Relaxed structures from a DFT study of a Si dangling bond (backed by two Si and one O) near the interface of SiO2 on Si(001)

They can include metastable forms and reference structures, such as a clean host or a free molecule. Learned potentials proposed many of the starting structures, and made any amorphous part.

A reaction's end (H6O86Si166), relaxed in r2SCAN:
258
Lattice="12.1738 0 0 0 12.1738 0 -0.3008 0.1299 29.8115" pbc="T T T"
O 0.975 8.328 -0.001
O 5.982 6.071 0.1
Si 9.369 11.251 0.108
O 3.82 1.39 0.209
Si 2.47 8.951 0.403
Si 2.27 0.925 0.537
O 10.429 10.091 0.476
Si 4.493 5.554 0.636
Si 11.736 7.679 0.629
Si 7.125 10.567 0.627
Si 5.298 1.923 0.697
Si 11.919 3.91 0.728
Si 7.47 6.619 0.669
Si 9.571 3.286 0.889
O 9.888 0.308 1.007
Si 2.333 10.984 1.678
Si 3.529 7.342 1.822
Si 6.124 0.081 1.922
Si 1.126 2.436 1.946
Si 7.214 8.59 1.93
Si 10.918 9.434 1.921
Si 8.425 4.967 2.031
Si 12.113 5.87 1.979
Si 4.831 3.738 2.068
Si 9.672 1.396 2.215
Si 4.185 11.562 3.144
Si 5.336 8.01 3.239
Si 0.526 10.42 3.161
Si 2.929 3.142 3.313
Si 1.775 6.642 3.256
Si 9.051 9.094 3.329
Si 7.816 0.69 3.431
Si 11.592 1.784 3.446
Si 6.655 4.285 3.407
Si 10.259 5.556 3.384
Si 1.137 8.552 4.539
Si 3.557 1.222 4.56
Si 6.005 6.18 4.639
Si 4.763 9.806 4.627
Si 10.888 3.68 4.692
Si 2.376 4.92 4.72
Si 8.453 10.963 4.668
Si -0.037 12.112 4.721
Si 7.215 2.483 4.786
Si 9.663 7.344 4.758
Si 1.792 0.611 6.016
Si 5.342 1.835 6.021
Si 0.533 4.308 6.046
Si 4.215 5.529 6.035
Si 11.535 7.975 6.015
Si 2.942 9.157 5.971
Si 6.606 10.37 6.011
Si 10.272 11.558 6.046
Si 9.075 3.073 6.077
Si 7.811 6.737 6.058
Si 9.68 1.23 7.397
Si 1.157 2.457 7.368
Si 4.786 3.678 7.382
Si 8.437 4.903 7.412
Si -0.06 6.141 7.386
Si 3.582 7.353 7.374
Si 7.216 8.561 7.41
Si 10.891 9.757 7.417
Si 2.37 10.967 7.379
Si 5.996 12.196 7.38
Si 7.833 0.641 8.734
Si 11.506 1.86 8.74
Si 2.969 3.076 8.746
Si 10.28 5.53 8.74
Si 1.771 6.722 8.742
Si 6.607 4.273 8.76
Si 5.399 7.94 8.769
Si 9.053 9.147 8.772
Si 0.543 10.395 8.756
Si 4.183 11.573 8.75
Si -0.062 0.056 10.114
Si 3.573 1.242 10.101
Si 7.239 2.459 10.117
Si 10.912 3.704 10.093
Si 2.38 4.898 10.116
Si 5.995 6.095 10.136
Si 9.644 7.306 10.135
Si 1.145 8.545 10.083
Si 4.793 9.765 10.121
Si 8.447 11 10.102
Si 9.076 3.126 11.447
Si 11.503 7.915 11.437
Si 1.753 0.659 11.49
Si 5.404 1.835 11.46
Si 0.573 4.273 11.476
Si 4.178 5.494 11.525
Si 7.82 6.684 11.516
Si 2.956 9.141 11.451
Si 6.621 10.396 11.462
Si 10.272 11.632 11.454
Si 10.879 9.759 12.737
Si 9.711 1.333 12.796
Si -0.03 6.098 12.812
Si 7.2 8.56 12.799
Si 2.33 10.96 12.783
Si 6.015 12.208 12.847
Si 1.183 2.478 12.903
Si 4.811 3.632 12.854
Si 8.455 4.869 12.925
Si 3.534 7.347 12.862
Si 7.868 0.771 14.134
Si 9.046 9.18 14.088
Si 0.493 10.344 14.115
Si 4.141 11.555 14.142
Si 11.503 1.886 14.235
Si 10.361 5.515 14.201
Si 5.386 7.965 14.175
Si 3.049 3.011 14.286
Si 6.583 4.213 14.283
Si 1.734 6.694 14.259
Si 8.861 11.197 15.276
Si 5.971 6.147 15.501
Si 9.724 7.407 15.457
Si 4.675 9.738 15.55
Si 11.953 12.12 15.474
Si 3.547 1.095 15.633
Si 10.92 3.706 15.641
Si 2.496 4.883 15.607
Si 0.997 8.531 15.56
Si 7.174 2.378 15.754
H 7.323 10.87 15.879
Si 7.935 6.594 16.651
Si 1.711 0.09 16.805
Si 2.749 9.328 16.833
Si 8.894 3.557 16.906
Si 0.672 4.318 16.934
Si 11.226 8.486 16.927
Si 6.157 10.939 16.912
Si 5.49 1.108 17.015
Si 4.292 5.568 17.025
O 8.293 5.072 17.14
Si 10.269 11.572 17.093
O 10.744 9.975 17.312
O 2.286 10.813 17.326
O 0.402 5.779 17.604
H 4.785 4.349 17.737
O 7.817 7.642 17.903
O 1.28 0.761 18.225
O 1.025 3.348 18.202
O 3.029 8.412 18.18
O 6.841 10.175 18.184
O 9.218 3.112 18.448
O 11.348 7.838 18.424
Si 4.116 7.296 18.662
Si 7.001 8.678 18.822
Si 11.717 6.338 18.852
O 10.376 5.464 18.999
O 5.505 8.088 18.968
Si 1.571 2.097 19.062
Si 4.589 1.379 19.227
O 3.181 2.218 19.272
Si 9.664 4.153 19.614
O 4.326 12.038 19.801
O 3.7 6.708 20.141
O 5.614 2.157 20.21
O 0.433 6.311 20.182
O 7.814 8.827 20.203
O 8.394 4.656 20.45
O 0.779 1.983 20.468
O 10.75 3.419 20.52
H 2.135 11.01 20.581
O 6.056 5.724 20.805
Si 3.463 11.399 21.048
O 7.999 1.486 21.078
H 2.402 7.966 21.104
O 8.698 11.153 21.125
O 10.587 0.871 21.156
Si 11.528 2.198 21.201
Si 4.689 6.355 21.4
Si 6.553 2.042 21.524
Si 7.261 4.936 21.539
Si 8.117 9.703 21.533
Si 9.101 0.446 21.649
Si 0.543 6.924 21.67
O 4.217 10.109 21.67
O 1.719 8.024 21.78
O 6.727 3.528 22.14
O 11.32 7.629 22.056
O 3.347 0.358 22.201
O 5.047 7.705 22.201
O 3.989 5.243 22.336
O 6.723 9.813 22.332
O 9.204 9.03 22.498
O 5.864 1.076 22.64
O 0.781 5.656 22.647
Si 5.23 9.262 22.591
O 11.771 2.653 22.736
O 7.766 5.857 22.773
Si 4.337 1.136 23.21
O 3.899 2.685 23.173
O 9.961 4.581 23.203
Si 10.394 8.234 23.217
O 9.009 0.532 23.267
Si 3.868 4.229 23.593
Si 10.987 3.515 23.859
Si 8.948 5.66 23.863
O 9.733 7.046 24.109
Si 1.069 5.296 24.187
O 11.289 9.151 24.216
O 4.969 9.433 24.189
O 2.447 4.486 24.306
O 11.288 0.245 24.457
Si 9.834 0.936 24.587
O 4.244 0.447 24.679
O -0.107 4.325 24.75
O 5.039 4.51 24.684
O 10.075 2.526 24.75
O 1.139 6.663 25.029
O 1.691 12 24.954
O 4.803 7.052 25.126
O 8.38 5.115 25.266
Si 5.429 8.508 25.445
O 7.056 8.496 25.593
Si 0.214 12.164 25.599
Si 11.176 9.381 25.826
Si 3.081 12.277 25.754
O 9.055 0.442 25.891
Si 4.942 5.622 25.859
O 9.582 9.431 26.084
O -0.248 10.755 26.292
Si 1.113 7.377 26.477
O 2.257 8.522 26.499
O 0.31 1.323 26.561
O 11.859 8.138 26.63
Si 8.069 9.264 26.609
O 2.907 1.398 26.723
Si 7.744 5.074 26.743
O 3.303 11.006 26.723
O 3.669 5.262 26.767
O 6.276 5.747 26.752
O 7.448 10.748 26.813
O 4.816 8.976 26.873
O 7.454 3.55 27.18
Si 3.32 9.48 27.25
Si 8.273 12.091 27.18
Si 1.556 1.931 27.451
O 1.748 3.552 27.612
O 1.376 6.21 27.592
O 7.266 1.032 27.758
Si 2.471 5.011 27.812
O 8.732 5.87 27.758
O 8.171 8.466 28.01
Si 7.286 2.514 28.4
O 9.324 11.725 28.353
Si 8.741 7.151 28.785
O 3.023 9.385 28.84
O 1.274 1.212 28.879
H -0.157 4.279 29.13
O 5.895 2.615 29.24
H 6.037 10.479 29.196
O 8.565 2.795 29.342
O 3.158 5.157 29.275
O 10.271 7.423 29.317

A reaction's end (H6O86Si166), relaxed in r2SCAN:
258
Lattice="12.1738 0 0 0 12.1738 0 -0.3008 0.1299 29.8115" pbc="T T T"
O 0.972 8.329 -0.003
O 5.976 6.073 0.099
Si 9.361 11.252 0.109
O 3.813 1.39 0.209
Si 2.468 8.95 0.4
Si 2.262 0.927 0.536
O 10.418 10.089 0.475
Si 4.488 5.555 0.637
Si 11.733 7.68 0.628
Si 7.116 10.568 0.624
Si 5.292 1.922 0.695
Si 11.909 3.91 0.726
Si 7.464 6.621 0.668
Si 9.561 3.285 0.888
O 9.88 0.305 1.013
Si 2.324 10.983 1.675
Si 3.52 7.341 1.822
Si 6.114 0.08 1.921
Si 1.115 2.435 1.946
Si 7.204 8.591 1.929
Si 10.909 9.433 1.92
Si 8.414 4.966 2.03
Si 12.102 5.87 1.977
Si 4.823 3.737 2.067
Si 9.661 1.397 2.216
Si 4.172 11.561 3.143
Si 5.326 8.01 3.239
Si 0.515 10.42 3.159
Si 2.918 3.142 3.311
Si 1.763 6.642 3.255
Si 9.04 9.094 3.328
Si 7.803 0.689 3.432
Si 11.581 1.785 3.447
Si 6.643 4.285 3.407
Si 10.247 5.556 3.382
Si 1.122 8.551 4.538
Si 3.542 1.22 4.558
Si 5.989 6.179 4.639
Si 4.747 9.804 4.627
Si 10.873 3.681 4.691
Si 2.359 4.919 4.717
Si 8.439 10.961 4.668
Si 12.122 12.111 4.72
Si 7.2 2.481 4.786
Si 9.648 7.344 4.757
Si 1.776 0.609 6.016
Si 5.325 1.834 6.018
Si 0.517 4.307 6.045
Si 4.194 5.531 6.034
Si 11.519 7.972 6.015
Si 2.925 9.156 5.972
Si 6.589 10.368 6.009
Si 10.257 11.557 6.045
Si 9.06 3.072 6.076
Si 7.796 6.736 6.057
Si 9.662 1.228 7.396
Si 1.135 2.454 7.366
Si 4.762 3.678 7.374
Si 8.421 4.901 7.41
Si 12.096 6.138 7.388
Si 3.559 7.352 7.379
Si 7.195 8.558 7.409
Si 10.873 9.755 7.416
Si 2.351 10.965 7.38
Si 5.977 12.193 7.376
Si 7.813 0.637 8.73
Si 11.487 1.855 8.742
Si 2.947 3.077 8.739
Si 6.582 4.277 8.747
Si 10.265 5.521 8.742
Si 4.164 11.571 8.749
Si 1.746 6.725 8.752
Si 5.377 7.939 8.771
Si 9.034 9.142 8.767
Si 0.523 10.392 8.757
Si -0.087 0.049 10.117
Si 3.551 1.244 10.092
Si 7.206 2.463 10.097
Si 10.89 3.692 10.101
Si 2.36 4.894 10.117
Si 5.976 6.092 10.134
Si 9.626 7.3 10.129
Si 1.116 8.549 10.097
Si 4.773 9.765 10.124
Si 8.424 10.993 10.096
Si 5.38 1.839 11.448
Si 9.031 3.12 11.434
Si 1.735 0.656 11.482
Si 0.557 4.266 11.483
Si 4.157 5.492 11.524
Si 7.806 6.681 11.507
Si 11.468 7.916 11.451
Si 2.934 9.143 11.458
Si 6.604 10.389 11.464
Si 10.244 11.621 11.453
Si 9.623 1.312 12.776
Si -0.045 6.095 12.813
Si 7.191 8.549 12.797
Si 10.809 9.749 12.762
Si 2.311 10.969 12.79
Si 5.993 12.217 12.831
Si 1.166 2.46 12.907
Si 4.797 3.632 12.854
Si 8.437 4.867 12.914
Si 3.521 7.346 12.862
Si 8.98 9.213 14.142
Si 0.471 10.312 14.097
Si 4.146 11.528 14.135
Si 7.824 0.732 14.166
Si 11.422 1.913 14.172
Si 10.345 5.514 14.194
Si 5.373 7.973 14.164
Si 3.036 3.011 14.298
Si 6.574 4.223 14.281
Si 1.724 6.693 14.256
Si 11.587 12.041 15.281
Si 9.722 7.411 15.445
Si 5.982 6.162 15.492
Si 8.478 11.109 15.471
Si 3.711 1.117 15.623
Si 10.915 3.707 15.637
Si 2.505 4.891 15.614
Si 1.027 8.538 15.572
Si 4.802 9.775 15.56
Si 7.178 2.397 15.742
H 0.866 0.293 15.966
Si 7.95 6.588 16.658
Si 2.85 9.301 16.799
Si 6.504 10.924 16.762
Si 2.051 0.129 16.947
Si 8.898 3.551 16.9
Si 0.68 4.307 16.924
Si 11.23 8.482 16.92
Si 5.615 1.054 17.032
Si 4.321 5.554 17.022
O 8.293 5.06 17.136
Si 10.198 11.549 17.087
O 10.704 9.959 17.291
O 2.328 10.77 17.328
O 0.401 5.757 17.611
H 4.815 4.322 17.707
O 7.85 7.607 17.929
O 1.038 3.313 18.176
O 3.075 8.383 18.151
O 6.901 10.147 18.168
O 1.395 0.742 18.279
O 9.225 3.104 18.442
O 11.36 7.835 18.416
Si 4.16 7.277 18.662
Si 7.037 8.671 18.821
Si 11.715 6.332 18.851
O 10.369 5.466 18.994
O 5.541 8.073 18.974
Si 1.628 2.124 19.087
Si 4.641 1.394 19.221
O 3.239 2.266 19.267
Si 9.673 4.146 19.608
O 4.321 12.064 19.794
O 3.724 6.703 20.142
O 5.656 2.161 20.221
O 0.427 6.3 20.183
O 7.836 8.815 20.215
O 0.815 2.001 20.477
O 10.776 3.416 20.501
O 8.41 4.638 20.459
H 2.156 11.011 20.593
O 6.074 5.715 20.814
O 8.031 1.489 21.09
H 2.425 7.929 21.083
O 8.727 11.152 21.119
Si 3.484 11.409 21.05
O 10.619 0.872 21.156
Si 11.553 2.205 21.199
Si 4.711 6.357 21.404
Si 6.585 2.042 21.54
Si 7.281 4.933 21.549
Si 8.141 9.702 21.533
Si 9.132 0.442 21.649
Si 0.558 6.918 21.667
O 4.253 10.123 21.66
O 1.741 8.011 21.757
O 11.345 7.631 22.067
O 3.369 0.362 22.209
O 6.753 3.526 22.163
O 5.07 7.712 22.196
O 4.006 5.253 22.346
O 6.752 9.819 22.341
O 9.23 9.038 22.503
O 5.888 1.075 22.649
O 0.8 5.651 22.645
Si 5.256 9.27 22.587
O 11.789 2.664 22.732
O 7.786 5.864 22.776
Si 4.359 1.14 23.217
O 3.922 2.689 23.175
O 9.977 4.586 23.207
Si 10.415 8.238 23.224
O 9.035 0.52 23.266
Si 3.885 4.233 23.598
Si 11.002 3.519 23.86
Si 8.965 5.665 23.869
O 9.751 7.051 24.117
Si 1.085 5.297 24.187
O 11.307 9.157 24.223
O 4.982 9.439 24.184
O 2.463 4.485 24.31
O 11.307 0.245 24.456
Si 9.853 0.933 24.587
O 4.261 0.454 24.688
O 10.09 2.524 24.744
O 5.053 4.514 24.692
O -0.091 4.326 24.752
O 1.149 6.666 25.026
O 1.708 12 24.959
O 4.811 7.058 25.122
O 8.394 5.118 25.269
Si 5.439 8.513 25.44
O 7.066 8.499 25.587
Si 0.23 12.165 25.601
Si 11.188 9.386 25.832
Si 3.096 12.281 25.761
O 9.072 0.443 25.892
Si 4.952 5.631 25.862
O 9.594 9.434 26.088
O -0.236 10.76 26.299
Si 1.124 7.381 26.474
O 2.268 8.527 26.494
O 0.322 1.328 26.556
O 11.87 8.142 26.633
Si 8.077 9.267 26.606
O 2.918 1.401 26.73
Si 7.751 5.078 26.744
O 3.316 11.01 26.731
O 3.68 5.271 26.771
O 6.287 5.761 26.752
O 7.457 10.752 26.806
O 4.825 8.979 26.87
O 7.449 3.557 27.18
Si 8.278 12.096 27.176
Si 3.33 9.481 27.25
Si 1.563 1.936 27.451
O 1.755 3.557 27.607
O 1.384 6.215 27.59
O 7.266 1.036 27.743
Si 2.478 5.015 27.81
O 8.737 5.87 27.762
O 8.171 8.468 28.007
Si 7.281 2.515 28.395
O 9.321 11.732 28.357
Si 8.74 7.154 28.785
O 3.026 9.379 28.84
O 1.271 1.219 28.877
H -0.163 4.278 29.129
O 5.889 2.608 29.236
H 6.029 10.481 29.192
O 8.558 2.792 29.34
O 3.157 5.157 29.276
O 10.269 7.428 29.316

A reaction's end (H6O86Si166), relaxed in r2SCAN:
258
Lattice="12.1738 0 0 0 12.1738 0 -0.3008 0.1299 29.8115" pbc="T T T"
O 0.973 8.328 0
O 5.977 6.071 0.102
Si 9.365 11.251 0.106
O 3.816 1.389 0.211
Si 2.468 8.95 0.402
Si 2.265 0.925 0.537
O 10.423 10.09 0.475
Si 4.488 5.554 0.637
Si 11.734 7.679 0.631
Si 7.12 10.567 0.625
Si 5.295 1.923 0.697
Si 11.914 3.91 0.73
Si 7.465 6.619 0.671
Si 9.566 3.285 0.89
O 9.883 0.306 1.009
Si 2.328 10.983 1.678
Si 3.524 7.342 1.824
Si 6.12 0.08 1.921
Si 1.121 2.435 1.948
Si 7.208 8.591 1.93
Si 10.912 9.433 1.921
Si 8.419 4.966 2.033
Si 12.107 5.869 1.982
Si 4.826 3.737 2.068
Si 9.667 1.395 2.216
Si 4.179 11.562 3.143
Si 5.33 8.012 3.24
Si 0.519 10.418 3.162
Si 2.924 3.142 3.315
Si 1.77 6.641 3.259
Si 9.044 9.094 3.329
Si 7.809 0.689 3.431
Si 11.586 1.783 3.447
Si 6.648 4.285 3.408
Si 10.252 5.556 3.385
Si 1.128 8.55 4.542
Si 3.55 1.221 4.561
Si 5.996 6.18 4.641
Si 4.757 9.808 4.627
Si 10.88 3.679 4.692
Si 2.37 4.918 4.723
Si 8.445 10.962 4.669
Si -0.045 12.11 4.721
Si 7.208 2.482 4.786
Si 9.654 7.344 4.758
Si 1.783 0.61 6.016
Si 5.336 1.834 6.021
Si 0.524 4.307 6.045
Si 4.207 5.53 6.041
Si 11.524 7.972 6.018
Si 2.934 9.161 5.968
Si 6.598 10.37 6.013
Si 10.264 11.557 6.045
Si 9.067 3.073 6.076
Si 7.802 6.738 6.059
Si 9.669 1.229 7.397
Si 1.146 2.456 7.366
Si 4.783 3.675 7.384
Si 8.428 4.903 7.41
Si -0.072 6.136 7.39
Si 3.573 7.361 7.373
Si 7.205 8.561 7.412
Si 10.879 9.757 7.418
Si 2.361 10.967 7.381
Si 5.988 12.196 7.382
Si 7.826 0.637 8.739
Si 11.495 1.857 8.739
Si 2.959 3.078 8.738
Si 10.266 5.523 8.745
Si 1.757 6.739 8.737
Si 6.606 4.27 8.764
Si 5.389 7.941 8.772
Si 9.044 9.144 8.774
Si 0.532 10.393 8.756
Si 4.173 11.573 8.751
Si -0.075 0.054 10.113
Si 3.565 1.248 10.095
Si 7.236 2.454 10.125
Si 10.893 3.692 10.1
Si 2.385 4.915 10.092
Si 5.99 6.092 10.135
Si 9.635 7.302 10.137
Si 1.121 8.551 10.095
Si 4.784 9.768 10.124
Si 8.431 10.993 10.107
Si 0.567 4.317 11.435
Si 2.941 9.145 11.448
Si 1.741 0.661 11.48
Si 5.393 1.839 11.458
Si 9.071 3.098 11.483
Si 4.171 5.495 11.52
Si 7.815 6.68 11.513
Si 11.475 7.926 11.459
Si 6.609 10.392 11.474
Si 10.269 11.602 11.455
Si 9.647 1.25 12.828
Si 1.208 2.536 12.838
Si -0.034 6.107 12.815
Si 7.196 8.549 12.802
Si 10.823 9.75 12.782
Si 2.326 10.969 12.784
Si 6 12.219 12.847
Si 4.803 3.635 12.856
Si 8.442 4.864 12.927
Si 3.533 7.348 12.852
Si 11.45 2.07 14.112
Si 8.978 9.224 14.149
Si 0.499 10.296 14.095
Si 4.139 11.541 14.143
Si 7.823 0.715 14.209
Si 10.348 5.529 14.194
Si 5.372 7.978 14.166
Si 3.043 3.002 14.297
Si 6.575 4.223 14.288
Si 1.747 6.685 14.251
H 0.352 1.101 14.862
Si 9.72 7.423 15.45
Si 5.977 6.167 15.492
Si 8.452 11.086 15.514
Si 3.558 1.075 15.638
Si 2.512 4.885 15.609
Si 1.062 8.524 15.565
Si 4.782 9.773 15.561
Si 11.957 11.953 15.59
Si 10.909 3.745 15.679
Si 7.133 2.388 15.759
Si 7.943 6.599 16.658
Si 2.845 9.324 16.832
Si 6.464 10.918 16.767
Si 8.861 3.549 16.913
Si 0.696 4.331 16.945
Si 11.258 8.501 16.887
Si 1.763 12.219 16.855
Si 5.522 1.032 17.003
Si 4.32 5.552 17.025
O 8.28 5.068 17.136
Si 10.151 11.593 17.147
O 10.828 10.027 17.196
O 2.354 10.785 17.377
O 0.409 5.787 17.614
H 4.817 4.318 17.705
O 7.843 7.628 17.92
O 1.294 0.748 18.242
O 1.04 3.338 18.193
O 3.066 8.377 18.165
O 6.86 10.153 18.184
O 11.34 7.865 18.394
O 9.215 3.119 18.451
Si 4.148 7.269 18.67
Si 11.707 6.366 18.843
Si 7.019 8.675 18.826
O 10.371 5.481 18.983
O 5.534 8.055 18.984
Si 1.594 2.094 19.064
Si 4.61 1.355 19.21
O 3.204 2.21 19.253
Si 9.674 4.165 19.609
O 4.326 12.032 19.814
O 3.708 6.694 20.147
O 5.629 2.145 20.194
O 0.415 6.345 20.177
O 7.83 8.816 20.215
O 0.798 1.993 20.469
O 10.775 3.433 20.499
O 8.414 4.662 20.461
H 2.131 11.012 20.589
O 6.067 5.719 20.807
O 10.597 0.883 21.147
O 8.006 1.479 21.075
H 2.407 7.974 21.104
O 8.719 11.149 21.127
Si 3.46 11.396 21.055
Si 11.541 2.208 21.192
Si 4.701 6.352 21.404
Si 6.558 2.034 21.514
Si 7.269 4.932 21.543
Si 8.121 9.704 21.536
Si 9.114 0.446 21.643
Si 0.541 6.941 21.669
O 4.207 10.102 21.679
O 1.723 8.034 21.779
O 6.734 3.519 22.133
O 11.322 7.646 22.065
O 3.345 0.353 22.212
O 5.059 7.704 22.202
O 4.003 5.242 22.343
O 6.721 9.828 22.324
O 9.196 9.035 22.521
O 5.865 1.074 22.633
O 0.784 5.667 22.639
Si 5.234 9.263 22.59
O 11.777 2.661 22.728
O 7.765 5.851 22.783
Si 4.341 1.134 23.211
O 3.901 2.683 23.179
O 9.962 4.58 23.203
Si 10.392 8.24 23.229
O 9.023 0.535 23.261
Si 3.874 4.228 23.597
Si 10.993 3.518 23.856
Si 8.951 5.658 23.868
O 9.738 7.044 24.116
Si 1.073 5.304 24.179
O 11.288 9.155 24.226
O 4.978 9.431 24.19
O 2.451 4.494 24.303
O 11.295 0.242 24.459
Si 9.843 0.936 24.585
O 4.252 0.449 24.684
O -0.101 4.332 24.743
O 5.042 4.504 24.692
O 10.088 2.525 24.75
O 1.14 6.67 25.025
O 1.698 11.997 24.961
O 4.808 7.05 25.127
O 8.388 5.112 25.271
Si 5.434 8.505 25.445
O 7.061 8.492 25.596
Si 0.22 12.163 25.602
Si 11.179 9.384 25.836
Si 3.089 12.277 25.758
O 9.057 0.443 25.887
Si 4.946 5.621 25.862
O 9.586 9.431 26.097
O -0.245 10.758 26.301
Si 1.117 7.378 26.475
O 2.261 8.523 26.499
O 0.314 1.324 26.56
O 11.864 8.14 26.637
Si 8.07 9.263 26.614
O 2.912 1.397 26.728
Si 7.747 5.073 26.746
O 3.311 11.006 26.728
O 3.674 5.263 26.772
O 6.279 5.748 26.756
O 7.45 10.749 26.813
O 4.82 8.972 26.875
O 7.454 3.55 27.183
Si 8.274 12.093 27.176
Si 3.325 9.479 27.251
Si 1.558 1.931 27.452
O 1.75 3.552 27.612
O 1.378 6.21 27.589
O 7.266 1.032 27.755
Si 2.472 5.011 27.811
O 8.732 5.869 27.763
O 8.167 8.467 28.016
Si 7.283 2.512 28.4
O 9.323 11.728 28.353
Si 8.739 7.151 28.789
O 3.023 9.381 28.842
O 1.272 1.213 28.88
H -0.159 4.279 29.133
O 5.892 2.611 29.24
H 6.031 10.48 29.194
O 8.561 2.792 29.345
O 3.154 5.158 29.278
O 10.269 7.423 29.32
